Relaxed structures from a DFT study of F on O's site next to interstitial F in SiO2 (P3221)

They can include metastable forms and reference structures, such as a clean host or a free molecule. Learned potentials proposed many of the starting structures, and made any amorphous part.

A periodic cell (F2O95Si48), relaxed in HSE06:
145
Lattice="-12.4556 4.3147 0 -2.4911 -12.9442 0 7.4733 4.3147 10.9336" pbc="T T T"
Si -6.139 -10.722 0
Si -8.588 -6.451 0.014
Si -8.671 2.192 0.029
Si -3.653 -6.356 0.054
O -12.268 -6.063 0.614
O -12.202 2.43 0.628
O -4.728 -10.474 0.726
O -4.709 -1.791 0.712
O -7.248 2.462 0.73
O -7.218 -6.224 0.815
O -2.234 -6.059 0.76
F -9.482 -1.492 0.872
O -9.776 -6.791 1.044
O -7.173 -2.598 1.107
O -2.234 -2.53 1.143
O -4.739 1.789 1.104
O -2.243 -11.157 1.16
O -4.695 -6.773 1.211
O -12.17 -2.369 1.2
O -9.733 1.738 1.156
Si -11.204 -6.538 1.735
Si -3.656 -2.248 1.846
Si -11.176 2.037 1.807
Si -6.148 2.057 1.832
Si -3.665 -10.888 1.86
Si -6.117 -6.57 1.932
Si -1.178 -6.519 1.889
Si -8.531 -2.251 1.882
O -11.689 -7.904 2.436
O -9.218 -3.597 2.411
O -1.631 -7.925 2.525
O -4.163 -3.592 2.57
O 0.767 -3.589 2.583
O -6.595 0.708 2.594
O -1.653 0.717 2.612
O -6.519 -7.939 2.678
O -3.535 -9.696 2.937
O -11.074 -5.39 2.86
O 1.369 -1.052 2.85
O -6.002 3.263 2.891
O -6.045 -5.361 3.004
O -1.098 -5.395 3.036
O -3.527 -1.082 2.95
O -8.311 -1.239 3.098
Si -2.585 -8.604 3.636
Si -10.133 -4.287 3.553
Si -10.123 4.339 3.556
Si -7.578 -8.624 3.685
Si -5.091 -4.263 3.706
Si -0.147 -4.283 3.712
Si -7.502 0.002 3.723
Si -2.618 0.016 3.695
O -8.536 -7.491 4.312
O -3.512 -7.48 4.318
O -11.073 -3.183 4.252
O -8.579 1.046 4.306
O 1.429 1.13 4.299
O -1.087 -3.197 4.437
O -5.988 -3.136 4.434
O -3.586 1.101 4.386
O -9.189 3.598 4.64
O -9.186 -4.972 4.667
O -1.66 -9.296 4.76
O -4.149 -4.973 4.807
O 0.805 -4.988 4.806
O -1.711 -0.678 4.831
O -6.558 -0.59 4.888
O -4.267 3.591 4.862
Si 1.274 -6.398 5.426
Si -8.677 -6.314 5.404
Si -8.698 2.253 5.372
Si 1.296 2.263 5.436
Si -3.682 -6.365 5.468
Si -1.203 -2.028 5.543
Si -3.746 2.225 5.534
Si -6.135 -1.991 5.569
O -7.235 2.522 5.983
O -7.254 -6.019 6.105
O -9.743 -1.884 6.107
O -2.286 -6.127 6.228
O 0.239 -1.755 6.202
O -2.32 2.511 6.224
O 2.709 2.496 6.168
O -4.729 -1.753 6.314
O -4.795 -6.879 6.515
O 0.211 -6.905 6.528
O 2.729 -2.487 6.538
O 0.203 1.793 6.519
O -7.236 6.165 6.535
O -2.235 -2.473 6.699
O -7.241 -2.447 6.651
O -4.806 1.73 6.65
Si -6.207 -6.551 7.215
Si -6.294 2.048 7.204
Si -1.178 -6.616 7.291
Si -8.712 -2.256 7.285
Si 1.325 -2.246 7.288
Si -1.192 2.047 7.276
Si 3.801 2.052 7.266
Si -3.653 -2.215 7.42
O -6.93 0.714 7.849
O -4.278 5.052 7.899
O -1.657 -7.967 8.021
O 3.312 -7.953 7.993
O 0.842 -3.613 7.987
O -1.635 0.664 7.965
O 3.364 0.669 7.97
O -4.131 -3.587 8.108
O -6.221 3.3 8.223
O -6.003 -5.426 8.346
O -0.976 -5.464 8.396
O 3.721 -5.379 8.371
O 1.492 -1.115 8.421
O -1.024 3.179 8.406
O 3.923 3.196 8.395
O -3.504 -1.061 8.548
Si -5.223 4.317 8.972
Si 2.38 -8.658 9.105
Si -5.094 -4.365 9.139
Si -0.048 -4.361 9.106
Si -7.72 -0.013 9.062
Si 2.438 -0.009 9.104
Si -0.105 4.279 9.13
Si -2.429 -0.03 9.176
O 1.442 -7.573 9.829
O 1.506 1.111 9.79
O -6.116 5.377 9.788
O -1.061 5.36 9.839
O -6.088 -3.345 9.877
O -1.006 -3.334 9.882
O 3.91 -3.234 9.909
F -5.557 1.316 9.853
O -4.265 3.497 9.996
O -6.796 -0.861 10.073
O -1.392 -0.788 10.13
O -3.101 1.088 10.115
O -4.175 -5.085 10.246
O 0.916 -5.042 10.199
O 3.353 -0.691 10.242
O 5.804 3.587 10.218
O 0.826 3.598 10.257
Si -4.327 1.996 10.567
Si -6.229 -2.11 10.895
Si 1.354 2.237 10.928
Si 6.273 2.214 10.913

A periodic cell (F2O95Si48, charge -2), relaxed in HSE06:
145
Lattice="-12.4556 4.3147 0 -2.4911 -12.9442 0 7.4733 4.3147 10.9336" pbc="T T T"
Si -13.709 -6.362 0.05
Si -8.688 -6.409 -0.001
Si -6.104 -2.053 0.04
Si -11.151 -2.033 0.028
Si -8.655 2.266 0.018
O -4.679 -10.973 0.563
O -12.191 -6.121 0.615
O -7.323 -6.008 0.732
O -9.7 -1.788 0.693
O -12.207 2.535 0.667
O -2.262 -6.211 0.783
O -4.722 -1.754 0.797
O -7.266 2.572 0.762
F -3.562 -8.903 1.04
O -4.855 -6.717 0.987
O -4.814 1.671 1.013
O -9.756 -6.908 1.096
O -7.213 -2.508 1.122
O -2.229 -2.536 1.072
O -9.741 1.783 1.111
O -2.237 -10.96 1.241
O -12.19 -2.432 1.179
Si -11.184 -6.577 1.772
Si -6.19 -6.421 1.797
Si -8.64 -2.25 1.816
Si -11.167 2.066 1.805
Si -6.135 2.066 1.805
Si -3.752 -10.358 1.92
Si -1.176 -6.603 1.911
Si -3.563 -2.104 1.867
O -11.696 -7.906 2.523
O -9.117 -3.612 2.527
O 0.791 -3.607 2.511
F -5.206 -9.806 2.609
O -6.68 0.751 2.571
O -1.485 -7.938 2.703
O -6.682 -7.673 2.652
O -5.951 -5.173 2.781
O -4.013 -3.37 2.754
O -3.275 -0.829 2.779
O -11.002 -5.405 2.87
O -1.106 -5.351 2.945
O -8.524 -1.084 2.925
O 1.428 -1.117 2.936
O -1.381 1.104 2.861
O -5.887 3.241 2.872
Si -2.618 -8.849 3.531
Si -10.072 -4.33 3.615
Si -0.134 -4.289 3.646
Si -10.108 4.315 3.64
Si -7.524 -8.59 3.656
Si -5.013 -4.232 3.672
Si -7.6 0.013 3.658
Si -2.409 0.231 3.664
O -3.525 -7.635 4.289
O -10.993 -3.225 4.331
O -8.588 -7.595 4.37
O -6.026 -3.241 4.438
O -1.009 -3.172 4.403
O 1.415 1.026 4.43
O -8.556 1.069 4.404
O -3.542 1.094 4.454
O -9.154 -5.051 4.73
O -4.145 -5.092 4.715
O 0.825 -5.018 4.724
O -9.118 3.606 4.707
O -1.698 -9.365 4.833
O -6.666 -0.708 4.754
O -1.633 -0.65 4.809
O -4.173 3.683 4.842
Si -3.661 -6.487 5.387
Si -8.67 -6.412 5.449
Si 1.3 -6.38 5.436
Si -6.191 -2.05 5.5
Si -1.192 -2.012 5.512
Si 1.281 2.225 5.497
Si -8.663 2.273 5.475
Si -3.656 2.302 5.494
O -7.239 -6.132 6.137
O -9.739 -1.785 6.149
O -2.274 -6.163 6.168
O -4.774 -1.763 6.193
O -7.231 2.545 6.161
O 2.738 2.471 6.158
O -2.236 2.563 6.22
O 0.202 -1.79 6.298
O -4.75 -6.883 6.528
O 0.232 -6.848 6.544
O -7.264 -2.506 6.609
O -2.296 -2.505 6.592
O 2.719 -2.459 6.6
O -4.726 1.847 6.623
O -7.223 6.08 6.587
O 0.254 1.756 6.663
Si -6.155 -6.59 7.246
Si -1.182 -6.585 7.271
Si -8.7 -2.249 7.294
Si -3.712 -2.228 7.306
Si 3.795 2 7.267
Si -6.171 2.062 7.283
Si -1.176 2.071 7.326
Si 1.315 -2.26 7.364
O 3.308 0.627 7.949
O -6.673 0.674 7.915
O -1.64 -7.94 8.014
O 3.257 -7.942 7.957
O 0.894 -3.655 8.046
O -4.216 -3.562 8.05
O -1.693 0.727 8.05
O -4.16 4.997 7.968
O -6.019 -5.426 8.358
O -1.011 -5.418 8.376
O 3.884 -5.399 8.392
O -3.593 -1.043 8.384
O 3.927 3.132 8.392
O -6.046 3.2 8.426
O -1.028 3.222 8.448
O 1.468 -1.138 8.516
Si 2.328 -8.657 9.073
Si -5.151 -4.308 9.141
Si -7.574 -0.013 9.079
Si -2.648 0.012 9.13
Si -5.086 4.308 9.093
Si -0.067 4.311 9.137
Si -0.038 -4.383 9.152
Si 2.455 -0.029 9.151
O 1.274 -7.618 9.681
O 3.985 -3.158 9.724
O -6.01 5.419 9.791
O -6.119 -3.291 9.91
O -0.975 -3.27 9.857
O -3.571 1.099 9.872
O 1.553 1.091 9.882
O -0.995 5.407 9.862
O -6.562 -0.735 10.082
O 0.879 -5.113 10.247
O -4.175 -5.032 10.209
O -1.734 -0.756 10.205
O 3.471 -0.678 10.21
O -4.134 3.631 10.208
O 0.875 3.602 10.235
O 5.786 3.604 10.167
Si 1.347 -6.542 10.909
Si 3.831 -2.097 10.924
Si 6.298 2.272 10.894

A periodic cell (F2O95Si48), relaxed in DD-r2SCAN (41.7% exact exchange):
145
Lattice="-12.2604 4.2471 0 -2.4521 -12.7414 0 7.3562 4.2471 10.7833" pbc="T T T"
Si -8.442 -6.344 0.013
Si -8.528 2.184 0.014
Si -3.593 -6.223 0.054
O -12.044 -5.984 0.579
O -11.981 2.397 0.59
O -4.611 -10.318 0.672
O -2.162 -5.942 0.711
O -4.616 -1.767 0.672
O -7.093 2.423 0.67
O -7.048 -6.16 0.754
F -9.339 -1.46 0.832
O -9.58 -6.687 1.078
O -7.057 -2.555 1.099
O -4.624 1.744 1.127
O -2.172 -11.016 1.188
O -4.568 -6.678 1.239
O -2.173 -2.489 1.155
O -11.959 -2.365 1.19
O -9.545 1.708 1.156
Si -11.023 -6.468 1.717
Si -3.608 -10.759 1.834
Si -8.426 -2.239 1.841
Si -3.606 -2.245 1.819
Si -10.994 1.975 1.776
Si -6.05 1.988 1.8
Si -6.006 -6.512 1.906
Si -1.159 -6.445 1.854
O -9.118 -3.583 2.326
O -11.522 -7.836 2.372
O -1.654 -7.846 2.433
O -4.133 -3.595 2.487
O 0.732 -3.59 2.498
O -6.538 0.637 2.503
O -1.682 0.649 2.532
O -6.438 -7.881 2.605
O -3.512 -9.604 2.937
O -10.941 -5.352 2.862
O 1.326 -1.091 2.854
O -5.944 3.151 2.892
O -1.096 -5.368 3.028
O -5.984 -5.333 2.997
O -3.52 -1.126 2.958
O -8.241 -1.261 3.076
Si -10.008 -4.227 3.499
Si -9.988 4.259 3.512
Si -7.489 -8.508 3.636
Si -2.579 -8.48 3.576
Si -2.623 0 3.648
Si -5.043 -4.214 3.65
Si -0.168 -4.227 3.653
Si -7.433 -0.014 3.656
O -8.425 -7.35 4.215
O -3.493 -7.344 4.223
O -10.922 -3.099 4.162
O -8.485 1.055 4.206
O 1.383 1.144 4.202
O -5.921 -3.066 4.339
O -1.096 -3.116 4.326
O -3.575 1.103 4.305
O -9.059 -4.863 4.623
O -9.065 3.574 4.625
O -1.644 -9.11 4.711
O -4.104 -4.871 4.767
O 0.774 -4.874 4.773
O -6.495 -0.56 4.831
O -1.709 -0.636 4.795
O -4.226 3.56 4.836
Si -8.524 -6.199 5.322
Si -8.554 2.223 5.301
Si -3.608 -6.255 5.389
Si 1.275 -6.277 5.351
Si 1.301 2.254 5.351
Si -1.173 -1.985 5.457
Si -6.029 -1.945 5.485
Si -3.68 2.201 5.467
O -7.079 2.448 5.865
O -7.086 -5.927 5.972
O -9.535 -1.845 5.981
O 2.73 2.463 6.029
O -2.19 -6.039 6.087
O 0.278 -1.74 6.072
O -2.235 2.46 6.094
O -4.609 -1.714 6.178
O -4.666 -6.774 6.471
O 0.269 -6.802 6.48
O 2.731 -2.463 6.491
O 0.264 1.777 6.466
O -7.067 6.065 6.482
O -2.158 -2.451 6.629
O -7.08 -2.412 6.599
O -4.687 1.707 6.617
Si -6.098 -6.473 7.111
Si -6.189 1.989 7.114
Si -1.142 -6.546 7.183
Si -8.56 -2.24 7.182
Si 1.311 -2.241 7.187
Si -1.15 1.987 7.169
Si 3.76 1.997 7.161
Si -3.584 -2.201 7.306
O -6.824 0.657 7.732
O -4.241 4.931 7.742
O 3.237 -7.868 7.842
O 0.799 -3.603 7.844
O -1.601 0.594 7.8
O 3.283 0.62 7.819
O -1.658 -7.898 7.854
O -4.102 -3.567 7.944
O -6.178 3.228 8.132
O -5.946 -5.386 8.268
O -0.99 -5.435 8.319
O 3.641 -5.332 8.289
O 1.437 -1.136 8.335
O -1.039 3.08 8.327
O 3.84 3.104 8.313
O -3.456 -1.082 8.453
Si -5.188 4.262 8.838
Si 2.313 -8.517 8.976
Si -5.052 -4.293 9.006
Si -0.085 -4.302 8.981
Si -7.63 -0.01 8.951
Si -2.388 -0.035 9.035
Si 2.361 -0.004 8.973
Si -0.136 4.212 8.992
O 1.381 -7.408 9.641
O 1.442 1.142 9.602
O -1.073 5.327 9.644
O -6.058 5.358 9.604
O -1.042 -3.254 9.699
O -6.033 -3.245 9.69
O 3.813 -3.125 9.727
F -5.462 1.294 9.705
O -3.036 1.126 9.91
O -4.251 3.487 9.893
O -6.742 -0.803 10.016
O -1.374 -0.74 10.028
O -4.14 -4.954 10.139
O 0.863 -4.92 10.108
O 3.255 -0.627 10.145
O 0.783 3.592 10.148
O 5.681 3.59 10.124
Si -4.254 1.984 10.418
Si 1.317 -6.29 10.782
Si -6.136 -2.066 10.758
Si 1.324 2.226 10.768
Si 6.174 2.213 10.763

A periodic cell (F2O95Si48, charge -2), relaxed in DD-r2SCAN (41.7% exact exchange):
145
Lattice="-12.2604 4.2471 0 -2.4521 -12.7414 0 7.3562 4.2471 10.7833" pbc="T T T"
Si -3.564 -6.285 0.005
Si -13.484 -6.246 0.032
Si -10.952 -1.97 0.02
Si -5.998 -2 0.028
O -4.574 -10.782 0.507
O -11.961 -6.047 0.56
O -7.14 -5.901 0.641
O -9.486 -1.753 0.628
O -11.97 2.493 0.608
O -2.15 -6.124 0.719
O -4.59 -1.714 0.713
O -7.103 2.515 0.682
F -3.497 -8.746 1.032
O -4.693 1.616 1.036
O -9.547 -6.776 1.115
O -4.704 -6.555 1.074
O -2.141 -2.518 1.083
O -9.543 1.755 1.124
O -2.171 -10.78 1.236
O -7.042 -2.464 1.153
O -11.926 -2.384 1.207
Si -10.996 -6.499 1.739
Si -6.101 -6.341 1.773
Si -8.491 -2.242 1.785
Si -3.502 -2.117 1.82
Si -10.981 2.016 1.771
Si -6.042 1.985 1.766
Si -3.687 -10.206 1.886
Si -1.123 -6.52 1.883
O -11.515 -7.837 2.439
O -9.006 -3.609 2.428
O 0.759 -3.584 2.439
F -5.145 -9.668 2.546
O -6.657 -7.626 2.506
O -6.623 0.665 2.464
O -1.446 -7.857 2.636
O -4.022 -3.403 2.612
O -5.964 -5.165 2.841
O -3.248 -0.897 2.795
O -1.394 1.049 2.777
O -10.875 -5.36 2.862
O -1.108 -5.301 2.937
O -8.434 -1.127 2.934
O 1.376 -1.128 2.919
O -5.855 3.115 2.876
Si -2.589 -8.703 3.484
Si -9.948 -4.263 3.549
Si -7.46 -8.473 3.58
Si -4.995 -4.173 3.616
Si -0.156 -4.213 3.594
Si -7.528 0.009 3.599
Si -2.406 0.214 3.612
Si -9.98 4.258 3.577
O -3.49 -7.462 4.163
O -10.841 -3.126 4.22
O -8.492 -7.446 4.264
O -5.963 -3.118 4.325
O -1.027 -3.077 4.298
O -8.46 1.112 4.276
O -3.538 1.097 4.349
O 1.366 1.084 4.295
O -4.115 -4.962 4.686
O -9.04 -4.935 4.685
O 0.791 -4.889 4.698
O -6.606 -0.633 4.736
O -9.026 3.603 4.691
O -1.709 -9.161 4.816
O -1.628 -0.59 4.792
O -4.132 3.656 4.772
Si -3.595 -6.359 5.294
Si -8.531 -6.293 5.361
Si 1.293 -6.255 5.354
Si -6.087 -1.974 5.425
Si -1.162 -1.958 5.439
Si 1.266 2.22 5.412
Si -8.526 2.264 5.389
Si -3.604 2.283 5.4
O -2.196 -6.062 6.031
O -7.086 -6.043 5.999
O -9.539 -1.758 6.027
O 2.73 2.434 6.031
O -7.081 2.515 6.024
O -4.652 -1.719 6.061
O -2.166 2.517 6.069
O 0.25 -1.768 6.17
O -4.633 -6.791 6.452
O 0.272 -6.745 6.479
O -2.216 -2.466 6.541
O 2.727 -2.443 6.541
O -7.071 5.987 6.525
O -7.101 -2.459 6.561
O 0.284 1.713 6.585
O -4.621 1.825 6.559
Si -6.05 -6.522 7.127
Si -1.156 -6.509 7.158
Si -8.552 -2.235 7.195
Si -3.649 -2.215 7.199
Si 3.742 1.949 7.16
Si -6.077 2.015 7.173
Si -1.159 2.007 7.198
Si 1.312 -2.258 7.26
O 3.187 -7.86 7.809
O -6.62 0.64 7.764
O 3.232 0.579 7.801
O -4.117 4.863 7.801
O -1.647 -7.863 7.852
O -4.188 -3.553 7.878
O 0.857 -3.646 7.9
O -1.71 0.666 7.872
O -5.955 -5.396 8.265
O -1.029 -5.379 8.289
O 3.788 -5.351 8.315
O -3.576 -1.077 8.313
O 3.83 3.049 8.304
O -5.984 3.113 8.339
O -1.049 3.122 8.344
O 1.432 -1.167 8.427
Si 2.261 -8.522 8.943
Si -0.075 -4.319 9.023
Si -5.105 -4.25 8.997
Si -7.493 -0.008 8.957
Si -2.643 0.014 8.993
Si 2.394 -0.033 9.021
Si -5.032 4.237 8.955
Si -0.107 4.234 8.992
O 1.231 -7.456 9.509
O 3.877 -3.088 9.584
O -5.938 5.376 9.598
O -6.061 -3.21 9.723
O -0.999 -3.179 9.67
O -3.543 1.13 9.69
O 1.495 1.1 9.705
O -1.028 5.351 9.665
O -6.465 -0.677 9.961
O 0.823 -4.998 10.15
O -4.137 -4.916 10.089
O -1.726 -0.69 10.09
O 3.406 -0.629 10.096
O -4.091 3.622 10.096
O 0.821 3.579 10.115
O 5.658 3.578 10.06
Si 6.211 2.251 10.732
Si 1.329 -6.422 10.754
Si -1.179 -2.028 10.766
Si -1.158 6.491 10.781

A periodic cell (F2O95Si48), relaxed in r2SCAN:
145
Lattice="-12.2978 4.2601 0 -2.4596 -12.7802 0 7.3787 4.2601 10.8319" pbc="T T T"
Si -6.053 -10.561 0
Si -8.458 -6.36 0.01
Si -8.548 2.205 0.009
Si -3.605 -6.228 0.053
O -12.059 -5.995 0.566
O -11.99 2.419 0.574
O -7.087 2.443 0.644
O -4.598 -10.342 0.651
O -7.033 -6.181 0.724
O -2.147 -5.943 0.689
O -4.606 -1.76 0.651
F -9.351 -1.435 0.83
O -9.581 -6.709 1.111
O -7.057 -2.569 1.124
O -2.153 -11.073 1.221
O -2.154 -2.499 1.185
O -11.975 -2.388 1.206
O -9.547 1.704 1.179
O -4.611 1.736 1.159
O -4.55 -6.714 1.27
Si -11.05 -6.496 1.729
Si -3.616 -10.808 1.843
Si -3.615 -2.261 1.826
Si -11.018 1.971 1.784
Si -6.066 1.981 1.806
Si -6.017 -6.549 1.913
Si -1.161 -6.476 1.856
Si -8.451 -2.249 1.852
O -9.155 -3.616 2.308
O -11.554 -7.889 2.367
O -1.673 -7.897 2.415
O -4.152 -3.637 2.47
O 0.732 -3.632 2.482
O -6.573 0.606 2.484
O -1.702 0.617 2.518
O -6.463 -7.941 2.592
O -10.997 -5.383 2.9
O 1.315 -1.116 2.895
O -5.992 3.138 2.929
O -3.546 -9.657 2.974
O -6.025 -5.371 3.027
O -3.564 -1.151 2.999
O -1.118 -5.406 3.058
O -8.294 -1.288 3.124
Si -10.048 -4.237 3.514
Si -10.024 4.271 3.534
Si -2.602 -8.508 3.59
Si -7.527 -8.538 3.652
Si -5.069 -4.231 3.663
Si -0.179 -4.242 3.666
Si -7.472 -0.016 3.673
Si -2.65 -0.003 3.666
O -8.472 -7.356 4.209
O -3.53 -7.354 4.223
O -10.974 -3.088 4.16
O -8.534 1.074 4.207
O 1.368 1.165 4.201
O -5.959 -3.063 4.336
O -1.123 -3.11 4.318
O -3.613 1.121 4.309
O -1.649 -9.108 4.748
O -9.085 -4.849 4.663
O -9.091 3.614 4.677
O -4.116 -4.861 4.806
O 0.771 -4.862 4.816
O -1.72 -0.612 4.837
O -6.518 -0.536 4.867
O -4.246 3.599 4.881
Si -8.542 -6.208 5.345
Si -8.574 2.237 5.331
Si -3.611 -6.266 5.413
Si 1.287 -6.284 5.375
Si 1.316 2.275 5.373
Si -1.172 -1.984 5.477
Si -6.04 -1.942 5.506
Si -3.686 2.22 5.495
O -7.074 2.453 5.875
O -7.08 -5.936 5.978
O -9.535 -1.835 5.983
O 2.771 2.487 6.03
O -2.165 -6.048 6.087
O 0.305 -1.739 6.073
O -2.213 2.483 6.094
O -4.596 -1.705 6.181
O -4.65 -6.8 6.528
O 0.303 -6.835 6.532
O 2.765 -2.483 6.547
O 0.298 1.78 6.519
O -7.06 6.074 6.533
O -7.075 -2.43 6.649
O -2.138 -2.471 6.678
O -4.674 1.711 6.677
Si -6.109 -6.501 7.145
Si -1.136 -6.581 7.212
Si -8.579 -2.255 7.213
Si 1.317 -2.258 7.22
Si -6.201 1.986 7.154
Si -1.144 1.986 7.198
Si 3.778 1.994 7.193
Si -3.588 -2.213 7.337
O -6.84 0.632 7.759
O -1.606 0.567 7.801
O 3.283 0.596 7.832
O -4.255 4.92 7.756
O -1.668 -7.957 7.859
O -9.055 -3.658 7.854
O 0.791 -3.642 7.859
O -4.12 -3.601 7.954
O -6.228 3.234 8.187
O -5.991 -5.417 8.33
O 3.631 -5.365 8.344
O -1.015 -5.479 8.382
O 1.412 -1.155 8.394
O -1.067 3.071 8.389
O 3.832 3.095 8.374
O -3.483 -1.095 8.51
Si -5.217 4.281 8.879
Si 2.308 -8.541 9.017
Si -5.081 -4.3 9.046
Si -0.101 -4.321 9.023
Si -7.67 -0.009 8.997
Si 2.349 0 9.012
Si -0.15 4.227 9.029
Si -2.392 -0.034 9.07
O 1.418 1.169 9.619
O -6.097 5.401 9.629
O 1.36 -7.412 9.662
O -1.081 -3.259 9.724
O -6.078 -3.228 9.706
O 3.793 -3.107 9.741
F -5.457 1.28 9.733
O -1.098 5.368 9.656
O -3.011 1.161 9.945
O -4.268 3.524 9.961
O -6.791 -0.776 10.11
O -1.36 -0.722 10.08
O -4.16 -4.934 10.208
O 0.859 -4.908 10.179
O 3.248 -0.595 10.217
O 0.778 3.637 10.216
O 5.696 3.636 10.195
Si -4.256 1.998 10.466
Si -6.155 -2.063 10.814
Si 1.329 2.248 10.815
Si 6.199 2.237 10.816

A periodic cell (F2O95Si48, charge -2), relaxed in r2SCAN:
145
Lattice="-12.2978 4.2601 0 -2.4596 -12.7802 0 7.3787 4.2601 10.8319" pbc="T T T"
Si -13.515 -6.255 0.031
Si -3.565 -6.285 0.016
Si -10.973 -1.962 0.018
Si -6.014 -1.996 0.025
O -4.567 -10.806 0.49
O -11.969 -6.061 0.542
O -7.125 -5.903 0.61
O -9.481 -1.746 0.604
O -11.981 2.512 0.594
O -2.118 -6.133 0.698
O -4.577 -1.706 0.682
O -7.097 2.527 0.651
F -3.497 -8.757 1.055
O -9.542 -6.795 1.145
O -4.682 -6.547 1.135
O -2.122 -2.544 1.11
O -4.684 1.603 1.064
O -7.034 -2.482 1.185
O -11.924 -2.397 1.235
O -9.545 1.753 1.151
O -2.153 -10.827 1.257
Si -11.019 -6.528 1.748
Si -6.123 -6.368 1.786
Si -8.51 -2.26 1.793
Si -3.515 -2.15 1.823
Si -11.007 2.015 1.782
Si -6.061 1.974 1.769
Si -3.691 -10.249 1.902
Si -1.109 -6.55 1.893
O -11.543 -7.894 2.428
O -9.041 -3.65 2.412
O 0.764 -3.621 2.433
O -6.656 0.628 2.442
O -6.703 -7.691 2.465
F -5.164 -9.711 2.576
O -1.429 -7.91 2.636
O -4.064 -3.47 2.57
O -3.29 -0.945 2.847
O -1.403 1.011 2.77
O -10.933 -5.395 2.903
O -6.044 -5.215 2.908
O -5.913 3.097 2.915
O -1.126 -5.333 2.973
O -8.484 -1.156 2.976
O 1.361 -1.146 2.956
Si -2.599 -8.734 3.5
Si -7.506 -8.504 3.588
Si -9.991 -4.274 3.566
Si -5.039 -4.193 3.63
Si -0.164 -4.224 3.614
Si -7.564 0.007 3.615
Si -2.435 0.201 3.634
Si -10.018 4.274 3.593
O -3.521 -7.467 4.148
O -10.894 -3.112 4.217
O -8.541 -7.447 4.257
O -6.001 -3.097 4.318
O -1.054 -3.068 4.294
O -8.508 1.138 4.267
O 1.354 1.117 4.285
O -3.587 1.102 4.353
O -9.071 -4.917 4.731
O -4.135 -4.949 4.729
O -9.062 3.646 4.742
O 0.793 -4.871 4.75
O -6.628 -0.597 4.783
O -4.155 3.689 4.803
O -1.72 -9.156 4.868
O -1.645 -0.568 4.851
Si -3.6 -6.371 5.31
Si -8.549 -6.299 5.383
Si 1.307 -6.261 5.383
Si 1.279 2.241 5.438
Si -8.544 2.281 5.412
Si -3.616 2.296 5.419
Si -6.094 -1.962 5.451
Si -1.157 -1.957 5.468
O -7.078 -6.051 6
O -2.174 -6.071 6.029
O -9.537 -1.754 6.037
O -7.074 2.538 6.026
O 2.768 2.455 6.037
O -4.63 -1.711 6.063
O -2.147 2.531 6.061
O 0.286 -1.766 6.17
O -4.618 -6.826 6.499
O 0.301 -6.776 6.533
O -7.087 -2.467 6.618
O -2.188 -2.492 6.603
O 2.77 -2.47 6.594
O 0.311 1.705 6.631
O -4.61 1.828 6.616
O -7.062 5.999 6.578
Si -6.06 -6.554 7.155
Si -1.156 -6.539 7.188
Si -8.565 -2.249 7.233
Si -3.65 -2.235 7.232
Si 3.763 1.948 7.193
Si -6.092 2.018 7.206
Si -1.16 1.999 7.22
Si 1.328 -2.278 7.291
O 3.204 -7.91 7.828
O -6.657 0.628 7.781
O 3.239 0.557 7.814
O -4.132 4.847 7.81
O -1.659 -7.915 7.863
O 0.856 -3.686 7.915
O -4.206 -3.597 7.881
O -1.725 0.637 7.873
O -5.995 -5.435 8.323
O -1.061 -5.41 8.345
O 3.78 -5.382 8.381
O -3.609 -1.105 8.378
O 3.824 3.045 8.364
O -6.027 3.111 8.4
O -1.079 3.111 8.393
O 1.421 -1.189 8.483
Si 2.26 -8.545 8.986
Si -5.132 -4.264 9.033
Si -7.529 -0.002 9.005
Si -2.664 0.016 9.029
Si -0.127 4.245 9.026
Si -5.056 4.253 8.994
Si -0.093 -4.329 9.063
Si 2.392 -0.032 9.059
O 1.219 -7.455 9.532
O 3.859 -3.085 9.628
O -5.975 5.414 9.616
O -6.101 -3.2 9.738
O -1.03 -3.164 9.686
O 1.472 1.119 9.723
O -3.575 1.157 9.705
O -1.065 5.383 9.677
O -6.474 -0.644 10.023
O 5.669 3.615 10.134
O 0.81 -4.985 10.223
O -4.152 -4.901 10.154
O -1.733 -0.653 10.158
O 3.417 -0.6 10.16
O 0.808 3.616 10.181
O -4.104 3.666 10.164
Si 1.337 -6.429 10.804
Si -1.174 -2.015 10.812
Si 6.235 2.267 10.783
Si -1.159 6.519 10.823
